Relaxed structures: amorphous Ge33Se35Te32

A learned potential made each cell by melting and quenching, and DFT then relaxed it at 0 K.

A cell of the glass, with its volume free (Ge33Se35Te32), relaxed in r2SCAN+rVV10:
100
Lattice="14.7151 0 0 0 14.7151 0 0 0 14.7151" pbc="T T T"
Se 1.383 10.867 0.053
Te 6.637 12.556 0.111
Se 2.347 3.609 0.295
Se 13.666 7.471 0.308
Te 4.731 0.662 0.54
Ge 1.028 1.653 0.484
Te 8.507 0.606 0.824
Se 12.64 14.281 0.839
Se 13.165 4.058 1.181
Te 9.531 3.081 1.444
Ge 4.055 11.913 1.591
Se 12.686 10.461 1.696
Se 9.578 12.266 1.87
Ge 3.152 8.169 2.068
Se 9.321 8.563 2.139
Ge 0.248 10.934 2.143
Ge 14.323 0.523 2.29
Ge 1.717 4.971 2.261
Ge 11.876 12.581 2.304
Ge 14.152 6.206 2.369
Se 4.883 9.702 2.456
Se 7.226 5.809 3.032
Se 3.753 6.1 3.067
Te 1.018 13.216 3.295
Ge 7.978 3.606 3.502
Te 1.045 8.825 3.493
Ge 9.372 10.496 3.464
Te 2.003 2.802 3.747
Te 12.614 1.888 3.76
Te 4.734 13.41 3.811
Ge 9.074 6.971 3.89
Te 5.935 2.107 4.071
Te 11.345 5.702 4.209
Se 7.232 10.838 4.416
Se 12.241 12.913 4.638
Se 9.112 14.337 4.963
Ge 11.059 10.928 5.238
Te 3.604 11.587 5.595
Te 9.351 3.405 5.737
Se 12.727 9.32 5.676
Ge 7.743 1.369 5.801
Ge 1.021 3.458 6.05
Te 4.525 7.852 6.012
Ge 8.099 12.43 5.973
Se 0.776 5.852 6.117
Se 2.969 0.656 6.219
Ge 11.363 7.414 6.219
Te 13.499 2.061 6.348
Te 8.809 7.869 6.303
Ge 2.849 6.266 7.244
Se 9.821 11.355 7.211
Te 0.127 12.34 7.17
Ge 2.626 13.334 7.357
Te 4.37 4.275 7.702
Ge 2.45 2.404 7.847
Te 6.282 12.914 7.757
Ge 7.384 0.486 8.077
Te 5.161 9.455 8.203
Te 0.879 9.863 8.285
Te 12.534 13.584 8.397
Te 12.438 6.864 8.494
Te 11.548 4.312 8.751
Te 9.85 0.428 9.127
Te 0.162 1.704 9.33
Se 2.051 7.172 9.377
Ge 3.73 1.299 9.731
Te 9.007 4.715 9.663
Te 6.281 2.033 9.808
Te 3.443 13.395 9.848
Se 11.716 10.142 9.984
Ge 4.09 8.174 10.165
Se 8.495 8.48 10.346
Ge 12.474 12.291 10.691
Ge 1.063 10.404 10.863
Se 7.865 12.059 10.983
Se 5.288 6.351 11.137
Ge 9.199 14 11.39
Ge 0.874 2.876 11.507
Se 0.018 12.47 11.477
Ge 10.439 8.947 11.634
Te 3.539 10.207 11.766
Se 14.676 8.575 11.909
Te 3.399 2.629 11.959
Ge 9.967 5.277 12.006
Se 14.692 5.014 12.074
Se 11.662 6.941 12.081
Ge 7.168 7.478 12.053
Se 11.313 13.553 12.388
Se 11.08 3.267 12.671
Te 7.78 1.126 12.854
Ge 5.53 14.184 12.942
Se 14.235 1.618 13.184
Ge 7.926 10.977 13.166
Se 6.31 9.229 13.384
Se 8.186 5.864 13.486
Ge 13.23 3.872 13.579
Se 10.095 10.094 13.674
Ge 0.797 8.611 14.152
Se 2.779 7.372 14.548
Se 2.417 14.527 14.5

A cell of the glass, with its volume free (Ge33Se35Te32), relaxed in r2SCAN+rVV10:
100
Lattice="14.7332 0 0 0 14.7332 0 0 0 14.7332" pbc="T T T"
Te 3.068 7.283 0.129
Ge 7.898 8.11 0.229
Se 4.666 14.598 0.153
Se 0.884 0.712 0.61
Te 8.351 5.633 0.881
Se 8.306 0.611 1.118
Se 13.497 12.515 1.36
Te 11.907 1.792 1.686
Ge 1.109 11.961 1.912
Te 4.899 10.889 2.115
Te 10.797 5.915 2.185
Ge 3.171 8.949 2.158
Te 5.376 4.064 2.346
Ge 6.774 9.079 2.284
Se 13.856 5.532 2.396
Te 9.709 12.104 2.401
Se 1.068 9.805 2.912
Ge 14.492 14.653 3.009
Te 2.743 5.142 3.197
Ge 8.253 14.198 3.215
Ge 13.214 3.408 3.326
Se 12.498 9.393 3.337
Ge 12.278 11.795 3.28
Se 2.031 13.581 3.318
Te 5.422 1.303 3.68
Se 6.234 7.334 3.806
Ge 8.522 10.102 3.752
Ge 3.853 7.385 3.916
Se 0.494 2.376 4.197
Se 9.522 1.08 4.396
Te 0.405 6.594 4.375
Ge 10.571 9.18 4.682
Te 6.276 13.454 4.671
Se 7.666 4.503 4.941
Ge 7.463 2.129 5.12
Te 13.287 13.101 5.276
Te 11.701 4.002 5.379
Se 9.958 7.038 5.441
Se 7.278 10.272 5.819
Ge 14.453 10.686 6.021
Ge 3.991 10.221 6.158
Te 2.931 7.721 6.306
Se 11.048 10.685 6.462
Se 1.962 11.793 6.484
Ge 14.633 2.421 6.577
Se 12.33 1.908 6.674
Te 3.824 3.247 6.868
Se 0.992 0.42 7.249
Ge 7.911 4.499 7.324
Ge 8.951 10.504 7.505
Se 0.555 4.434 7.584
Te 7.575 1.962 7.749
Se 12.882 7.488 7.733
Ge 10.467 7.199 7.756
Se 10.065 4.915 8.345
Se 6.435 6.105 8.282
Se 8.286 12.643 8.332
Ge 2.828 1.397 8.415
Te 4.656 14.269 8.37
Se 13.733 11.416 8.471
Ge 13.24 4.917 8.821
Te 4.701 10.053 8.842
Ge 1.466 11.319 8.81
Ge 4.78 4.559 8.908
Se 9.125 8.681 9.078
Ge 13.594 9.131 9.462
Te 10.292 13.717 9.455
Te 1.481 8.828 9.608
Ge 3.641 12.283 9.695
Se 3.152 5.686 10.209
Se 1.728 2.016 10.436
Se 5.475 2.971 10.579
Te 12.19 2.258 10.687
Se 14.402 5.765 10.808
Ge 3.294 3.575 11.335
Te 11.823 9.373 11.358
Te 14.5 13.428 11.754
Ge 9.32 13.614 11.868
Se 8.465 11.429 12.006
Se 4.08 12.314 11.97
Ge 12.918 4.418 12.074
Se 7.524 0.425 12.206
Ge 3.921 0.081 12.509
Ge 12.768 0.481 12.516
Te 6.668 7.844 12.655
Te 10.595 5.217 12.908
Te 4.245 9.016 13.077
Te 13.764 10.023 13.172
Ge 1.708 13.976 13.492
Se 10.981 13.989 13.535
Se 14.422 3.843 13.837
Te 3.044 3.46 13.891
Te 7.083 11.601 14.174
Te 5.767 3.81 14.339
Ge 6.888 14.23 14.313
Te 14.065 7.535 14.427
Ge 13.646 1.701 14.478
Se 2.031 11.743 14.5
Ge 11.531 6.97 14.635
Te 10.222 9.24 14.584

A cell of the glass, with its volume free (Ge33Se35Te32), relaxed in r2SCAN+rVV10:
100
Lattice="14.8696 0 0 0 14.8696 0 0 0 14.8696" pbc="T T T"
Se 14.724 14.276 0.185
Te 6.7 14.841 0.228
Ge 8.424 9.97 0.308
Te 5.382 10.429 0.505
Ge 2.326 3.101 0.767
Te 2.198 8.434 0.762
Se 10.193 5.459 1.022
Te 13.395 10.867 1.088
Se 8.939 12.273 1.229
Te 12.334 8.383 1.486
Ge 6.616 12.53 1.501
Se 2.741 0.938 1.777
Ge 8.367 6.744 1.845
Se 1.559 4.999 2
Se 8.651 8.955 2.539
Se 12.649 4.493 2.795
Ge 4.242 10.831 2.834
Te 4.794 6.34 2.935
Te 1.696 11.433 2.903
Te 11.059 13.181 3.182
Se 0.157 1.675 3.353
Ge 0.014 3.993 3.486
Te 9.341 2.162 3.554
Ge 7.165 5.772 3.741
Se 5.67 12.584 3.682
Se 5.252 2.281 4.07
Ge 4.519 8.666 4.067
Te 13.614 8.258 4.43
Ge 11.668 3.113 4.491
Te 13.418 13.577 4.601
Ge 9.076 14.352 4.613
Ge 7.256 3.464 4.692
Ge 0.961 9.73 4.676
Ge 13.299 1.232 4.919
Se 2.519 8.081 5.259
Se 2.66 14.735 5.338
Se 0.554 4.964 5.578
Te 12.196 10.423 5.645
Se 6.222 9.145 5.683
Ge 7.351 7.053 5.811
Ge 4.505 1.264 6.117
Te 8.6 11.248 6.282
Se 11.559 4.416 6.496
Se 9.579 7.46 6.528
Ge 14.614 10.652 6.625
Se 10.291 0.092 6.656
Se 3.554 11.371 6.833
Se 6.337 14.752 6.758
Se 7.717 3.511 7.012
Ge 13.85 3.912 7.023
Te 3.952 5.24 7.033
Se 14.075 1.57 7.141
Ge 2.524 13.456 7.301
Ge 6.482 5.508 7.5
Te 10.656 12.607 7.631
Ge 12.525 7.961 7.851
Ge 8.845 9.211 7.984
Te 14.849 12.947 8.02
Te 3.629 2.753 8.1
Te 0.234 8.8 8.485
Se 4.605 8.378 9.01
Ge 4.247 10.716 9.027
Ge 5.685 14.342 8.99
Se 14.514 4.771 9.112
Se 3.306 14.652 9.191
Te 10.449 2.706 9.521
Ge 6.972 8.303 9.531
Te 10.903 9.581 9.54
Te 6.481 11.935 9.62
Se 7.298 5.947 9.697
Te 12.367 6.004 9.691
Ge 0.498 11.063 9.98
Se 2.752 11.438 10.703
Te 10.344 0.29 10.848
Te 6.678 0.692 10.981
Te 14.732 0.764 11.013
Te 1.432 7.368 11.685
Se 7.047 9.225 11.699
Te 13.697 11.926 11.83
Ge 10.252 3.749 11.864
Ge 9.326 10.192 11.882
Se 10.16 6.13 12.14
Ge 12.433 0.936 12.244
Ge 6.518 13.095 12.3
Se 8.962 12.524 12.361
Te 13.86 7.735 12.845
Se 3.219 14.769 12.997
Se 12.2 3.134 13.115
Se 8.289 3.229 13.162
Ge 0.994 0.67 13.331
Ge 14.493 10.18 13.651
Te 3.069 6.552 13.77
Se 0.789 2.968 13.863
Te 2.181 10.554 13.916
Ge 8.801 5.403 13.951
Te 10.683 9.087 13.975
Te 12.363 13.941 14.112
Se 4.524 3.347 14.735
Ge 4.315 0.954 14.85
Se 6.946 6.615 14.783

A cell of the glass, with its volume free (Ge33Se35Te32), relaxed in r2SCAN+rVV10:
100
Lattice="14.8564 0 0 0 14.8564 0 0 0 14.8564" pbc="T T T"
Ge 10.378 7.017 0.179
Se 10.086 10.771 0.367
Te 6.575 8.394 0.496
Te 7.676 2.34 0.777
Se 11.656 5.056 0.786
Se 12.935 13.536 0.851
Ge 4.976 3.001 1.205
Te 4.333 5.471 1.281
Ge 7.861 14.591 1.306
Ge 14.212 0.484 1.714
Se 0.076 7.046 1.701
Te 6.357 11.228 1.719
Te 10.64 8.851 1.997
Te 5.532 13.839 2.247
Se 1.29 3.366 2.266
Te 3.03 9.716 2.431
Ge 13.088 5.757 2.548
Se 1.304 14.353 2.681
Ge 9.585 2.709 2.792
Te 9.738 13.928 2.958
Se 13.886 10.54 3.08
Ge 0.72 8.832 3.174
Se 12.845 1.662 3.289
Te 6.898 8.252 3.378
Ge 14.103 3.682 3.483
Ge 2.03 1.55 3.63
Te 8.427 4.991 3.605
Ge 2.922 5.701 3.594
Te 4.708 1.898 3.667
Ge 4.365 7.94 3.947
Te 12.16 7.045 4.594
Te 8.846 0.951 4.74
Te 4.514 4.168 5.193
Ge 14.042 11.27 5.313
Ge 10.199 5.465 5.37
Se 0.919 8.028 5.426
Se 12.56 13.111 5.628
Se 4.536 9.675 5.785
Te 0.064 4.207 5.907
Se 1.374 11.987 5.914
Te 8.783 11.051 5.951
Te 6.642 12.796 6.019
Te 1.097 1.693 6.064
Ge 2.225 9.817 6.308
Se 11.295 3.619 6.391
Se 5.492 6.565 6.861
Se 9.352 6.947 7.049
Te 13.144 9.662 7.145
Se 4.864 0.795 7.18
Ge 7.305 0.225 7.517
Se 7.548 3.405 7.482
Ge 12.152 11.997 7.715
Ge 7.458 5.755 7.946
Ge 9.816 3.319 8.214
Ge 4.729 8.392 8.234
Se 2.45 9.019 8.542
Te 9.688 11.635 8.491
Ge 5.849 11.918 8.46
Se 3.502 12.284 8.684
Se 4.039 3.876 8.856
Se 6.578 9.728 8.937
Te 10.46 1.006 9.122
Se 0.822 5.965 9.085
Ge 4.257 14.482 9.142
Se 13.459 13.277 9.236
Te 12.092 6.572 9.39
Ge 10.105 5.021 10.025
Te 6.664 13.905 10.083
Ge 2.808 5.371 10.242
Se 2.669 0.623 10.537
Te 7.805 6.159 10.482
Se 14.625 9.848 10.612
Ge 14.012 5.413 10.712
Te 14.175 2.776 10.783
Te 4.525 7.307 10.778
Ge 4.007 2.59 10.859
Ge 11.716 2.079 11.161
Ge 13.587 11.924 11.169
Ge 3.948 10.001 11.5
Te 6.362 1.945 11.634
Se 11.344 11.612 11.859
Se 10.453 3.873 12.076
Se 2.703 4.061 12.234
Se 0.167 13.37 12.404
Te 6.532 9.876 12.546
Se 11.379 0.333 12.734
Ge 0.269 8.958 12.785
Se 11.071 7.862 12.9
Te 14.823 6.33 13.003
Se 4.363 13.237 13.218
Ge 11.665 10.036 13.621
Te 2.616 9.378 13.745
Ge 13.482 14.656 13.672
Te 8.328 13.553 13.803
Ge 5.582 0.444 13.891
Ge 6.21 11.982 13.998
Se 13.88 10.168 14.431
Se 14.673 1.657 14.543
Te 7.955 6.153 14.498
Se 3.586 1.759 14.644

A cell of the glass, with its volume free (Ge33Se35Te32), relaxed in r2SCAN+rVV10:
100
Lattice="14.7897 0 0 0 14.7897 0 0 0 14.7897" pbc="T T T"
Ge 13.617 4.159 0.095
Se 13.552 9.534 0.175
Ge 3.684 2.512 0.324
Se 0.446 5.922 0.356
Te 1.131 12.923 0.408
Te 4.687 6.88 0.468
Se 11.534 1.245 0.691
Ge 0.947 10.34 0.713
Se 4.774 11.329 0.835
Te 7.362 7.225 0.894
Ge 11.22 13.655 0.886
Ge 8.727 13.435 1.169
Se 10.964 7.056 1.46
Se 1.771 2.146 1.722
Se 7.987 0.838 1.827
Se 5.12 3.527 1.957
Ge 12.525 8.703 2.125
Te 9.187 4.257 2.328
Ge 10.073 1.78 2.505
Se 13.366 3.672 2.463
Ge 0.124 5.501 2.656
Te 12.797 12.648 2.695
Se 1.674 9.78 2.916
Ge 3.933 10.602 2.967
Te 7.42 12.344 3.077
Ge 7.719 9.658 3.225
Ge 3.132 3.289 3.273
Se 5.293 8.756 3.414
Te 11.284 10.532 3.534
Ge 11.275 5.759 3.632
Se 2.105 5.29 4.027
Te 13.92 7.521 3.987
Se 11.197 1.143 4.453
Te 7.747 3.839 4.844
Te 6.293 6.186 4.817
Se 4.263 12.087 4.825
Se 3.82 1.655 4.953
Se 10.296 7.652 5.174
Te 7.314 0.258 5.439
Se 7.511 10.017 5.836
Se 0.094 2.187 5.854
Ge 8.142 7.636 6.086
Ge 5.075 10.304 6.222
Te 13.58 13.93 6.229
Se 3.522 8.492 6.279
Ge 10.01 2.39 6.37
Ge 5.92 2.205 6.601
Se 14.402 10.135 6.596
Ge 2.243 1.803 6.813
Te 11.795 4.471 7.038
Se 10.615 10.961 7.081
Te 0.546 6.778 7.203
Ge 12.846 11.712 7.404
Te 6.864 13.342 7.592
Ge 13.88 3.225 7.768
Te 2.626 14.271 7.9
Te 3.195 3.849 8.098
Te 10.22 0.095 8.253
Ge 5.091 0.357 8.261
Se 4.949 10.871 8.548
Ge 14.583 8.831 8.559
Ge 3.469 8.973 8.632
Ge 12.818 14.635 8.601
Ge 0.828 4.712 8.708
Te 8.482 7.496 8.691
Se 8.274 3.178 8.753
Te 6.533 5.095 8.955
Ge 10.302 9.542 8.998
Se 13.745 1.733 9.623
Se 4.174 6.901 9.552
Se 1.564 9.681 9.903
Te 13.167 12.404 9.905
Te 12.585 8.827 10.228
Se 5.732 0.677 10.548
Te 8.946 11.344 10.508
Te 9.547 0.283 10.926
Se 1.863 1.357 10.929
Ge 9.127 2.878 10.988
Te 11.375 4.237 11.134
Te 0.49 5.351 11.185
Ge 6.908 5.622 11.573
Se 3.25 12.727 11.574
Ge 3.793 0.264 11.807
Te 9.242 6.935 11.84
Ge 4.616 6.862 12.073
Te 5.762 9.428 12.295
Ge 1.377 3.177 12.355
Te 0.88 12.785 12.508
Se 7.419 3.497 12.551
Ge 9.651 11.757 12.938
Te 11.969 12.861 13.325
Se 3.292 4.113 13.407
Ge 7.986 8.498 13.492
Se 14.483 2.23 13.729
Se 2.011 9.153 13.703
Se 7.936 13.251 13.679
Te 11.403 5.123 13.792
Te 4.688 0.33 14.255
Ge 4.239 9.339 14.467
Se 9.643 9.921 14.456

A cell of the glass, with its volume free (Ge33Se35Te32), relaxed in r2SCAN+rVV10:
100
Lattice="14.8214 0 0 0 14.8214 0 0 0 14.8214" pbc="T T T"
Se 9.748 5.036 0.176
Ge 12.122 4.759 0.284
Te 1.336 9.002 0.38
Te 4.808 12.991 0.375
Te 7.566 1.707 0.659
Ge 3.729 5.195 0.744
Te 3.899 8.04 0.939
Ge 13.17 13.304 0.862
Se 12.038 2.413 0.998
Ge 8.358 10.492 1.059
Se 13.8 11.047 1.093
Te 1.181 4.41 1.18
Ge 9.729 3.034 1.443
Se 10.652 9.971 1.446
Te 7.848 13.053 1.416
Ge 1.345 11.526 1.693
Te 13.061 6.443 2.06
Se 0.018 14.518 2.073
Se 11.287 13.978 2.194
Te 7.215 8.791 2.629
Ge 6.839 2.347 3.116
Te 1.956 2.628 3.132
Ge 9.765 8.806 3.358
Ge 3.189 9.188 3.443
Se 4.889 11.746 3.744
Ge 6.655 13.407 3.748
Ge 13.104 14.247 3.741
Te 10.966 6.491 3.78
Te 0.745 8.054 3.803
Se 5.398 0.631 3.867
Te 9.283 2.636 4.015
Te 5.666 4.588 4.072
Se 13.23 12.108 4.735
Ge 2.942 4.328 4.796
Se 13.127 1.51 4.858
Se 4.556 7.749 4.925
Se 8.471 13.361 5.256
Se 1.97 14.111 5.38
Ge 1.472 6.292 5.499
Te 14.156 4.759 5.641
Te 10.102 9.948 5.632
Ge 3.591 12.369 5.654
Se 2.103 10.536 5.954
Ge 5.761 3.55 6.597
Te 7.422 9.726 6.693
Te 7.464 1.529 6.802
Te 8.852 5.785 6.763
Ge 3.53 8.762 6.817
Te 3.286 2.924 6.979
Ge 7.172 12.283 6.997
Ge 13.327 12.623 7.048
Ge 12.888 1.19 7.223
Se 5.061 13.417 7.188
Ge 0.706 13.732 7.398
Se 2.03 7.087 7.67
Se 11.581 14.125 7.745
Te 6.356 5.689 7.917
Te 12.807 10.241 7.912
Se 11.619 3.058 8.014
Ge 13.26 4.785 8.047
Se 0.219 1.099 8.225
Te 5.031 9.775 8.55
Ge 9.923 6.468 9.04
Se 12.275 6.753 8.968
Se 1.908 12.521 9.066
Se 8.284 12.579 9.088
Te 8.099 1.964 9.435
Se 0.304 4.409 9.463
Se 9.145 8.598 9.749
Ge 7.317 14.427 10.249
Ge 13.821 10.375 10.323
Te 0.771 8.447 10.698
Se 4.619 3.634 10.784
Te 0.042 12.764 10.783
Se 9.159 5.169 10.909
Te 4.793 14.102 10.908
Se 5.771 7.465 10.996
Ge 8.142 7.25 11.415
Ge 14.158 3.616 11.481
Se 12.485 1.993 11.617
Te 2.972 9.841 11.564
Se 1.135 2.049 11.982
Ge 5.145 5.549 12.163
Se 6.337 10.71 12.224
Te 12.401 9.533 12.331
Te 10.446 11.525 12.496
Ge 3.061 3.241 12.592
Te 8.366 14.197 12.66
Ge 6.023 12.991 12.899
Ge 6.309 2.539 13.032
Te 13.677 5.58 13.119
Ge 1.073 10.842 13.122
Se 2.884 5.633 13.157
Ge 8.351 10.218 13.411
Se 12.902 13.961 13.445
Se 8.756 7.883 13.587
Ge 13.623 1.456 13.789
Se 6.665 4.917 13.782
Te 2.131 13.125 14.208
Se 4.151 2.086 14.292
